Relaxed structures from a DFT study of these cases:
- Pd (Fm-3m)
- pseudomorphic Pd on Au(100)

They can include metastable forms and reference structures, such as a clean host or a free molecule. Learned potentials proposed many of the starting structures, and made any amorphous part.

Whole layers (Au9Pd), relaxed in r2SCAN+rVV10 with the first 2 atoms held:
10
Lattice="2.8996 0 0 0 2.8996 0 0 0 38.4" pbc="T T F"
Au 0 0 2
Au 1.45 1.45 4.05
Au 0 0 6.099
Au 1.45 1.45 8.154
Au 0 0 10.207
Au 1.45 1.45 12.261
Au 0 0 14.314
Au 1.45 1.45 16.361
Au 0 0 18.398
Pd 1.45 1.45 20.271

Whole layers (Au9Pd), relaxed in PBEsol with the first 2 atoms held:
10
Lattice="2.8872 0 0 0 2.8872 0 0 0 38.236" pbc="T T F"
Au 0 0 1.991
Au 1.444 1.444 4.033
Au 0 0 6.071
Au 1.444 1.444 8.114
Au 0 0 10.157
Au 1.444 1.444 12.201
Au 0 0 14.244
Au 1.444 1.444 16.281
Au 0 0 18.306
Pd 1.444 1.444 20.164

Whole layers (Au9Pd), relaxed in rev-vdW-DF2 with the first 2 atoms held:
10
Lattice="2.9225 0 0 0 2.9225 0 0 0 38.7026" pbc="T T F"
Au 0 0 2.016
Au 1.461 1.461 4.082
Au 0 0 6.145
Au 1.461 1.461 8.214
Au 0 0 10.282
Au 1.461 1.461 12.35
Au 0 0 14.418
Au 1.461 1.461 16.48
Au 0 0 18.529
Pd 1.461 1.461 20.413

Whole layers (Au9Pd), relaxed in RPBE with the first 2 atoms held:
10
Lattice="2.9686 0 0 0 2.9686 0 0 0 39.3132" pbc="T T F"
Au 0 0 2.048
Au 1.484 1.484 4.147
Au 0 0 6.242
Au 1.484 1.484 8.344
Au 0 0 10.446
Au 1.484 1.484 12.547
Au 0 0 14.649
Au 1.484 1.484 16.743
Au 0 0 18.826
Pd 1.484 1.484 20.731

Whole layers (Au9Pd2, net moment 0.5 μB), relaxed in r2SCAN+rVV10 with the first 2 atoms held:
11
Lattice="2.8996 0 0 0 2.8996 0 0 0 38.4" pbc="T T F"
Au 0 0 2
Au 1.45 1.45 4.05
Au 0 0 6.1
Au 1.45 1.45 8.155
Au 0 0 10.208
Au 1.45 1.45 12.263
Au 0 0 14.315
Au 1.45 1.45 16.366
Au 0 0 18.404
Pd 1.45 1.45 20.305
Pd 0 0 22.074

Whole layers (Au9Pd2), relaxed in PBEsol with the first 2 atoms held:
11
Lattice="2.8872 0 0 0 2.8872 0 0 0 38.236" pbc="T T F"
Au 0 0 1.991
Au 1.444 1.444 4.033
Au 0 0 6.071
Au 1.444 1.444 8.114
Au 0 0 10.158
Au 1.444 1.444 12.202
Au 0 0 14.244
Au 1.444 1.444 16.285
Au 0 0 18.311
Pd 1.444 1.444 20.206
Pd 0 0 21.962

Whole layers (Au9Pd2), relaxed in rev-vdW-DF2 with the first 2 atoms held:
11
Lattice="2.9225 0 0 0 2.9225 0 0 0 38.7026" pbc="T T F"
Au 0 0 2.016
Au 1.461 1.461 4.082
Au 0 0 6.146
Au 1.461 1.461 8.216
Au 0 0 10.285
Au 1.461 1.461 12.355
Au 0 0 14.423
Au 1.461 1.461 16.49
Au 0 0 18.54
Pd 1.461 1.461 20.451
Pd 0 0 22.23

Whole layers (Au9Pd2), relaxed in RPBE with the first 2 atoms held:
11
Lattice="2.9686 0 0 0 2.9686 0 0 0 39.3132" pbc="T T F"
Au 0 0 2.048
Au 1.484 1.484 4.147
Au 0 0 6.243
Au 1.484 1.484 8.346
Au 0 0 10.449
Au 1.484 1.484 12.553
Au 0 0 14.654
Au 1.484 1.484 16.755
Au 0 0 18.84
Pd 1.484 1.484 20.78
Pd 0 0 22.589

Whole layers (Au9Pd3, net moment 1 μB), relaxed in r2SCAN+rVV10 with the first 2 atoms held:
12
Lattice="2.8996 0 0 0 2.8996 0 0 0 38.4" pbc="T T F"
Au 0 0 2
Au 1.45 1.45 4.05
Au 0 0 6.1
Au 1.45 1.45 8.154
Au 0 0 10.208
Au 1.449 1.449 12.262
Au 2.899 2.899 14.315
Au 1.449 1.449 16.365
Au 2.899 2.899 18.406
Pd 1.449 1.449 20.318
Pd 2.899 2.899 22.107
Pd 1.449 1.449 23.862

Whole layers (Au9Pd3, net moment 0.4 μB), relaxed in PBEsol with the first 2 atoms held:
12
Lattice="2.8872 0 0 0 2.8872 0 0 0 38.236" pbc="T T F"
Au 0 0 1.991
Au 1.444 1.444 4.033
Au 0 0 6.071
Au 1.444 1.444 8.115
Au 0 0 10.159
Au 1.444 1.444 12.203
Au 0 0 14.246
Au 1.444 1.444 16.286
Au 0 0 18.317
Pd 1.443 1.443 20.221
Pd 2.887 2.887 22.004
Pd 1.443 1.443 23.747

Whole layers (Au9Pd3, net moment 0.5 μB), relaxed in rev-vdW-DF2 with the first 2 atoms held:
12
Lattice="2.9225 0 0 0 2.9225 0 0 0 38.7026" pbc="T T F"
Au 0 0 2.016
Au 1.461 1.461 4.082
Au 0 0 6.146
Au 1.461 1.461 8.215
Au 0 0 10.285
Au 1.461 1.461 12.354
Au 0 0 14.423
Au 1.461 1.461 16.488
Au 0 0 18.544
Pd 1.462 1.462 20.463
Pd 0.001 0.001 22.258
Pd 1.462 1.462 24.023

Whole layers (Au9Pd3, net moment 0.8 μB), relaxed in RPBE with the first 2 atoms held:
12
Lattice="2.9686 0 0 0 2.9686 0 0 0 39.3132" pbc="T T F"
Au 0 0 2.048
Au 1.484 1.484 4.147
Au 0 0 6.243
Au 1.484 1.484 8.347
Au 0 0 10.45
Au 1.484 1.484 12.553
Au 2.968 2.968 14.655
Au 1.484 1.484 16.754
Au 2.968 2.968 18.844
Pd 1.484 1.484 20.795
Pd 2.968 2.968 22.625
Pd 1.484 1.484 24.418

Whole layers (Au9Pd), relaxed in r2SCAN+rVV10 with the first 2 atoms held:
10
Lattice="2.8996 0 0 0 2.8996 0 0 0 38.4" pbc="T T F"
Au 0 0 2
Au 1.45 1.45 4.05
Au 0 0 6.097
Au 1.45 1.45 8.15
Au 0 0 10.2
Au 1.45 1.45 12.252
Au 0 0 14.3
Au 1.45 1.45 16.333
Pd 0 0 18.233
Au 1.45 1.45 20.124

Whole layers (Au9Pd), relaxed in PBEsol with the first 2 atoms held:
10
Lattice="2.8872 0 0 0 2.8872 0 0 0 38.236" pbc="T T F"
Au 0 0 1.991
Au 1.444 1.444 4.033
Au 0 0 6.069
Au 1.444 1.444 8.112
Au 0 0 10.154
Au 1.444 1.444 12.197
Au 0 0 14.236
Au 1.444 1.444 16.26
Pd 0 0 18.155
Au 1.444 1.444 20.034

Whole layers (Au9Pd), relaxed in rev-vdW-DF2 with the first 2 atoms held:
10
Lattice="2.9225 0 0 0 2.9225 0 0 0 38.7026" pbc="T T F"
Au 0 0 2.016
Au 1.461 1.461 4.082
Au 0 0 6.145
Au 1.461 1.461 8.214
Au 0 0 10.282
Au 1.461 1.461 12.351
Au 0 0 14.415
Au 1.461 1.461 16.464
Pd 0 0 18.375
Au 1.461 1.461 20.279

Whole layers (Au9Pd), relaxed in RPBE with the first 2 atoms held:
10
Lattice="2.9686 0 0 0 2.9686 0 0 0 39.3132" pbc="T T F"
Au 0 0 2.048
Au 1.484 1.484 4.147
Au 0 0 6.242
Au 1.484 1.484 8.345
Au 0 0 10.446
Au 1.484 1.484 12.548
Au 0 0 14.646
Au 1.484 1.484 16.728
Pd 0 0 18.669
Au 1.484 1.484 20.599
